Relaxed crystal structures

Li6O(PO4)Cl (F-43m), relaxed in r2SCAN:
{"group": "F-43m", "cell": {"a": 8.207}, "sites": [["Li", "24f", 0.2334, 0, 0], ["P", "4c", 0.25, 0.25, 0.25], ["O", "4a", 0, 0, 0], ["O", "16e", 0.3586, 0.3586, 0.3586], ["Cl", "4d", 0.75, 0.75, 0.75]]}

Li17PO7 (I4mm), relaxed in r2SCAN:
{"group": "I4mm", "cell": {"a": 6.802, "c": 9.692}, "sites": [["P", "2a", 0, 0, 0], ["O", "2a", 0, 0, 0.5043], ["O", "4b", 0, 0.5, 0.0036], ["O", "8c", 0.2384, 0.2384, 0.255], ["Li", "8d", 0.2805, 0, 0.1266], ["Li", "8d", 0.2686, 0, 0.8676], ["Li", "8d", 0.2604, 0, 0.3908], ["Li", "8d", 0.2452, 0, 0.6289], ["Li", "2a", 0, 0, 0.243]]}
